Relaxed structures: P3121 BaZnO2(01-12) on F-43m GaAs(110)

1 cell of BaZnO2(01-12) on 3 of GaAs(110), with [2-1-10] along [001]; the film is strained by −1.5% and −3.6% in the plane and +2.8% along its normal. The learned potential PET-MAD placed the film on the substrate, for up to three pairs of terminations. DFT then relaxed up to 6 Å on each side of the interface, with the rest of the substrate held and the rest of the film rigid, and the same atoms of each slab alone.

The interface (36 As, 21 Ba, 36 Ga, 42 O and 21 Zn atoms), relaxed in r2SCAN+rVV10:
156
Lattice="0 5.6497 0 -11.9848 0 0 0 0 56" pbc="T T F"
As -7.998 1.229 6.577
As -4.003 1.229 6.577
As -0.008 1.229 6.577
Ga -9.995 2.421 7.246
Ga -6 2.421 7.246
Ga -2.005 2.421 7.246
Ga -7.991 0.015 8.73
Ga -3.996 0.015 8.73
Ga -0.001 0.015 8.73
As -9.99 4.246 8.83
As -5.995 4.246 8.83
As -2 4.246 8.83
As -7.991 1.387 10.796
As -3.996 1.387 10.796
As -0.001 1.387 10.796
Ga -9.987 2.811 10.827
Ga -5.992 2.811 10.827
Ga -1.998 2.811 10.827
Ga -7.99 0 12.809
Ga -3.995 0 12.809
Ga 0 0 12.809
As -9.987 4.237 12.809
As -5.992 4.237 12.809
As -1.997 4.237 12.809
As -7.99 1.412 14.807
As -3.995 1.412 14.807
As 0 1.412 14.807
Ga -9.987 2.825 14.807
Ga -5.992 2.825 14.807
Ga -1.997 2.825 14.807
Ga -7.99 0 16.804
Ga -3.995 0 16.804
Ga 0 0 16.804
As -9.987 4.237 16.804
As -5.992 4.237 16.804
As -1.997 4.237 16.804
As -7.99 1.412 18.802
As -3.995 1.412 18.802
As 0 1.412 18.802
Ga -9.987 2.825 18.802
Ga -5.992 2.825 18.802
Ga -1.997 2.825 18.802
Ga -7.99 0 20.799
Ga -3.995 0 20.799
Ga 0 0 20.799
As -9.987 4.237 20.799
As -5.992 4.237 20.799
As -1.997 4.237 20.799
As -7.99 1.412 22.797
As -3.995 1.412 22.797
As 0 1.412 22.797
Ga -9.987 2.825 22.797
Ga -5.992 2.825 22.797
Ga -1.997 2.825 22.797
Ga -3.984 0.013 24.813
Ga -0.015 0.01 24.804
As -9.992 4.247 24.77
As -5.981 4.241 24.777
As -2.003 4.235 24.798
Ga -7.984 5.63 24.778
Ga -9.956 2.8 26.724
Ga -5.995 2.808 26.743
As -7.974 1.385 26.775
As -4.002 1.416 26.84
As -0.004 1.46 26.793
Ga -2.021 2.865 26.825
Ga -11.89 5.548 28.645
Ga -7.973 5.484 28.655
As -6.011 4.018 28.825
As -9.961 4.084 28.759
Ga -4.105 5.541 28.762
As -2 4.256 28.858
O -11.764 0.499 30.451
O -7.968 0.498 30.505
O -4.335 0.539 30.561
Zn -6.139 0.779 31.006
Zn -1.719 0.288 31.093
Zn -9.959 0.333 31.28
Ba -11.96 3.117 31.289
Ba -8.1 3.261 31.329
Ba -3.847 3.107 31.364
O -1.907 1.747 32.275
O -9.885 1.864 32.407
O -1.91 4.606 32.41
O -6.238 1.929 32.617
O -9.825 4.679 32.786
Ba -3.889 0.31 33.917
Zn -10.192 3.111 33.888
Zn -1.931 3.286 33.871
Ba -0.083 0.333 34.031
Ba -8.053 0.527 34.109
O -3.774 3.008 34.061
Zn -5.695 2.975 34.248
O -0.112 3.057 34.282
O -6.162 4.689 34.954
O -9.476 2.26 35.418
O -2.198 5.046 35.561
O -5.707 1.888 35.873
O -11.501 0.171 36.748
Zn -6.1 0.221 36.681
Ba -11.833 3.236 36.846
Zn -9.774 0.897 36.904
Ba -3.796 3.335 36.893
Ba -7.725 3.221 36.964
O -8.057 0.144 37.085
Zn -1.484 0.234 37.12
O -1.917 1.895 37.917
O -5.365 5.008 38.222
O -10.008 2.221 38.435
O -1.532 4.713 38.746
O -7.326 2.996 39.621
Zn -1.925 3.046 39.555
Ba -7.658 0.411 39.72
Ba -3.551 0.396 39.837
Ba -11.606 0.51 39.766
Zn -5.599 3.722 39.778
O -3.883 2.969 39.959
Zn -9.295 3.059 39.993
O -9.727 4.72 40.791
O -1.19 2.183 41.095
O -5.834 5.046 41.309
O -9.342 1.888 41.62
Zn -9.736 0.221 42.429
O -3.152 0.171 42.495
Ba -3.484 3.236 42.594
Ba -7.432 3.335 42.64
Zn -1.425 0.897 42.651
Ba -11.361 3.221 42.711
O -11.693 0.144 42.833
Zn -5.12 0.234 42.867
O -5.553 1.895 43.664
O -9 5.008 43.969
O -1.64 2.211 44.157
O -5.161 4.721 44.472
Zn -5.527 3.072 45.319
Ba -7.216 0.431 45.419
O -10.958 2.961 45.378
Ba -11.319 0.378 45.476
Ba -3.216 0.545 45.496
Zn -9.248 3.69 45.547
O -7.495 3.022 45.701
Zn -0.968 3.033 45.756
O -1.381 4.755 46.355
O -4.82 2.362 46.944
O -9.43 4.966 47.133
O -1.081 1.851 47.361
Zn -5.098 0.71 48.029
O -6.866 0.31 48.079
Zn -1.44 0.161 48.152
Zn -8.832 0.614 48.289
Ba -7.091 3.355 48.279
O -3.462 0.056 48.353
Ba -11.12 3.312 48.446
Ba -2.891 3.198 48.759
O -9.032 2.153 49.167
O -0.958 4.558 49.421

The strained slab of P3121 BaZnO2(01-12) alone (21 Ba, 42 O and 21 Zn atoms), relaxed in r2SCAN+rVV10:
84
Lattice="0 5.6497 0 -11.9848 0 0 0 0 33.6" pbc="T T F"
O -10.272 4.57 7.153
O -2.187 2.154 7.404
Ba -8.334 3.204 7.837
O -7.762 0.066 8.215
Ba -0.095 3.313 8.151
Zn -2.372 0.607 8.273
Ba -4.119 3.348 8.307
Zn -9.793 0.181 8.415
O -4.337 0.308 8.491
Zn -6.112 0.696 8.514
O -10.132 1.872 9.217
O -1.786 4.963 9.442
O -6.381 2.344 9.614
O -9.844 4.768 10.207
Zn -10.242 3.049 10.828
O -3.72 3.022 10.889
Zn -1.967 3.698 11.039
Ba -11.883 0.391 11.114
Ba -4.014 0.433 11.149
Ba -7.995 0.559 11.069
O -0.252 2.974 11.216
Zn -5.7 3.072 11.249
O -6.068 4.722 12.086
O -9.573 2.196 12.41
O -2.203 5.045 12.586
O -5.712 1.887 12.898
Zn -6.105 0.22 13.707
O -11.506 0.17 13.773
Zn -9.779 0.895 13.929
Ba -11.838 3.235 13.871
Ba -3.801 3.333 13.918
Ba -7.73 3.22 13.989
O -8.062 0.142 14.11
Zn -1.489 0.233 14.145
O -1.922 1.894 14.942
O -5.37 5.007 15.247
O -10.013 2.22 15.46
O -1.537 4.712 15.771
O -7.331 2.995 16.647
Zn -1.93 3.044 16.58
Ba -7.663 0.41 16.745
Ba -11.611 0.509 16.791
Zn -5.604 3.72 16.803
Ba -3.556 0.395 16.862
O -3.888 2.967 16.984
Zn -9.3 3.058 17.019
O -9.732 4.719 17.816
O -1.195 2.182 18.12
O -5.839 5.045 18.334
O -9.348 1.887 18.645
Zn -9.741 0.22 19.454
O -3.157 0.17 19.52
Ba -3.489 3.235 19.619
Zn -1.43 0.895 19.677
Ba -11.366 3.22 19.736
Ba -7.437 3.333 19.665
O -11.698 0.142 19.858
Zn -5.125 0.233 19.892
O -5.558 1.894 20.689
O -9.006 5.007 20.994
O -1.645 2.21 21.182
O -5.166 4.72 21.497
Zn -5.532 3.07 22.344
Ba -7.221 0.43 22.445
O -10.963 2.959 22.403
Ba -11.324 0.377 22.501
Ba -3.221 0.544 22.522
Zn -9.253 3.689 22.573
O -7.5 3.021 22.727
Zn -0.973 3.032 22.781
O -1.386 4.754 23.38
O -4.825 2.36 23.969
O -9.435 4.964 24.158
O -1.086 1.85 24.386
O -6.871 0.309 25.104
Zn -5.103 0.709 25.054
Zn -1.445 0.16 25.177
Zn -8.837 0.613 25.314
Ba -7.096 3.354 25.305
O -3.468 0.055 25.378
Ba -11.125 3.311 25.471
Ba -2.896 3.197 25.784
O -9.037 2.151 26.192
O -0.963 4.557 26.446
